Relaxed surfaces of NbAl3 (Pm-3m)

Miller indices refer to the conventional cell with roughly a = 4.0 Å. A slab's termination, or an adsorbate's site, needn't be the most stable one. Unless it was free, the lattice is the bulk crystal's, which may come from another functional.

A (111) slab (21 Al and 7 Nb atoms), relaxed in r2SCAN+rVV10:
28
Lattice="5.6107 0 0 2.8054 4.859 0 0 0 28.5234" pbc="T T F"
Al 4.21 2.431 7.178
Al 7.012 2.431 7.178
Al 5.611 4.857 7.178
Nb 0 0 7.583
Al 1.398 0.807 9.666
Al 4.212 0.807 9.666
Al 2.805 3.244 9.666
Nb 5.611 3.239 9.704
Nb 2.805 1.62 11.932
Al 5.611 1.642 11.99
Al 4.227 4.038 11.99
Al 6.994 4.038 11.99
Nb 0 0 14.262
Al 2.805 0 14.262
Al 1.403 2.43 14.262
Al 4.208 2.43 14.262
Al 1.422 0.821 16.533
Al 4.189 0.821 16.533
Al 2.805 3.217 16.533
Nb 5.611 3.239 16.591
Nb 2.805 1.62 18.819
Al 5.611 1.615 18.858
Al 4.204 4.052 18.858
Al 7.018 4.052 18.858
Nb 0 0 20.941
Al 2.805 0.002 21.345
Al 1.404 2.428 21.345
Al 4.206 2.428 21.345
